Relaxed structures from a DFT study of these cases:
- interstitial Al in Mo2C (Pbcn)
- dissolved Al in Mo2C (Pbcn)
- Al on C's site in Mo2C (Pbcn)
- Al on Mo's site in Mo2C (Pbcn)
- Al migration by the interstitial mechanism in Mo2C (Pbcn)
- Al migration by the vacancy mechanism in Mo2C (Pbcn)

They can include metastable forms and reference structures, such as a clean host or a free molecule. Learned potentials proposed many of the starting structures, and made any amorphous part.

The perfect supercell (48 C and 96 Mo atoms), relaxed in r2SCAN:
144
Lattice="0 -6.0521 -10.4181 0 -6.0521 10.4181 -14.1737 -6.0521 0" pbc="T T T"
C -9.454 -9.818 -9.117
C -2.367 -6.792 -9.117
Mo -10.615 -11.363 -8.229
Mo -5.93 -8.336 -8.229
Mo -1.166 -5.31 -8.229
Mo -13.017 -12.843 -7.401
Mo -8.253 -9.818 -7.402
Mo -3.568 -6.791 -7.402
C -11.816 -11.362 -6.513
C -9.453 -8.336 -6.513
C -4.729 -8.336 -6.513
C -2.366 -5.31 -6.513
Mo -10.615 -12.844 -5.624
Mo -10.655 -9.817 -5.624
Mo -5.93 -9.818 -5.624
Mo -5.89 -6.791 -5.624
Mo -1.166 -6.792 -5.624
Mo -12.977 -14.389 -4.797
Mo -13.017 -11.362 -4.797
Mo -8.293 -11.363 -4.797
Mo -12.977 -8.336 -4.797
Mo -8.252 -8.337 -4.797
Mo -3.528 -8.336 -4.797
Mo -3.568 -5.31 -4.797
C -11.816 -12.844 -3.908
C -7.091 -12.844 -3.908
C -9.454 -9.818 -3.908
C -4.729 -9.818 -3.909
C -0.004 -9.818 -3.908
C -7.091 -6.792 -3.908
C -2.367 -6.792 -3.908
C -0.005 -3.766 -3.908
Mo -10.655 -14.389 -3.02
Mo -10.615 -11.363 -3.02
Mo -5.89 -11.363 -3.02
Mo -10.655 -8.336 -3.02
Mo -5.93 -8.337 -3.02
Mo -1.206 -8.336 -3.02
Mo -5.89 -5.31 -3.02
Mo -1.166 -5.31 -3.02
Mo -1.206 -2.284 -3.02
Mo -12.977 -15.87 -2.193
Mo -13.017 -12.843 -2.193
Mo -8.292 -12.844 -2.192
Mo -12.977 -9.818 -2.192
Mo -8.253 -9.818 -2.192
Mo -3.528 -9.817 -2.193
Mo -8.292 -6.792 -2.192
Mo -3.568 -6.791 -2.192
Mo -3.528 -3.765 -2.193
C -9.454 -14.388 -1.304
C -11.816 -11.362 -1.304
C -7.091 -11.362 -1.304
C -2.367 -11.362 -1.304
C -9.453 -8.336 -1.304
C -4.729 -8.336 -1.304
C -0.005 -8.336 -1.304
C -7.091 -5.31 -1.304
C -2.367 -5.31 -1.304
C -0.004 -2.284 -1.304
Mo -10.655 -15.87 -0.415
Mo -10.615 -12.844 -0.415
Mo -5.89 -12.844 -0.415
Mo -10.655 -9.818 -0.415
Mo -5.93 -9.817 -0.416
Mo -1.206 -9.817 -0.415
Mo -10.615 -6.792 -0.415
Mo -5.89 -6.791 -0.415
Mo -1.166 -6.791 -0.415
Mo -5.93 -3.765 -0.415
Mo -1.206 -3.765 -0.415
Mo -1.166 -0.739 -0.415
Mo -13.017 -17.415 0.412
Mo -12.977 -14.389 0.412
Mo -8.252 -14.389 0.412
Mo -13.017 -11.362 0.412
Mo -8.293 -11.363 0.412
Mo -3.568 -11.363 0.412
Mo -12.977 -8.336 0.412
Mo -8.252 -8.337 0.412
Mo -3.528 -8.336 0.412
Mo -8.292 -5.311 0.412
Mo -3.568 -5.31 0.412
Mo -3.528 -2.284 0.412
C -11.816 -12.844 1.301
C -7.091 -12.844 1.301
C -9.454 -9.818 1.301
C -4.729 -9.818 1.3
C -0.005 -9.818 1.301
C -11.816 -6.792 1.301
C -7.091 -6.792 1.301
C -2.367 -6.792 1.301
C -4.729 -3.766 1.301
C -0.004 -3.766 1.301
Mo -10.655 -14.389 2.189
Mo -10.615 -11.363 2.189
Mo -5.89 -11.362 2.189
Mo -10.655 -8.336 2.189
Mo -5.93 -8.336 2.189
Mo -1.205 -8.336 2.189
Mo -5.89 -5.31 2.189
Mo -1.166 -5.31 2.189
Mo -1.205 -2.284 2.189
Mo -12.977 -15.87 3.017
Mo -13.017 -12.843 3.017
Mo -8.292 -12.844 3.017
Mo -12.977 -9.818 3.017
Mo -8.252 -9.818 3.017
Mo -3.528 -9.817 3.016
Mo -8.292 -6.792 3.017
Mo -3.568 -6.791 3.016
Mo -3.528 -3.765 3.017
C -11.816 -11.362 3.905
C -7.091 -11.362 3.905
C -9.454 -8.336 3.905
C -4.729 -8.336 3.905
C -0.004 -8.336 3.905
C -7.091 -5.31 3.905
C -2.367 -5.31 3.905
C -0.004 -2.284 3.905
Mo -10.615 -12.844 4.794
Mo -10.655 -9.818 4.794
Mo -5.93 -9.818 4.794
Mo -1.206 -9.817 4.794
Mo -5.89 -6.791 4.794
Mo -1.166 -6.791 4.794
Mo -1.206 -3.765 4.794
Mo -13.017 -11.362 5.621
Mo -8.292 -11.363 5.621
Mo -8.252 -8.337 5.621
Mo -3.528 -8.336 5.621
Mo -3.568 -5.31 5.621
C -11.816 -12.844 6.51
C -9.454 -9.818 6.51
C -4.729 -9.818 6.51
C -2.367 -6.792 6.51
Mo -10.615 -11.363 7.398
Mo -5.93 -8.336 7.398
Mo -1.166 -5.31 7.398
Mo -13.017 -12.843 8.226
Mo -8.253 -9.818 8.226
Mo -3.568 -6.791 8.226
C -11.816 -11.362 9.114
C -4.729 -8.336 9.114
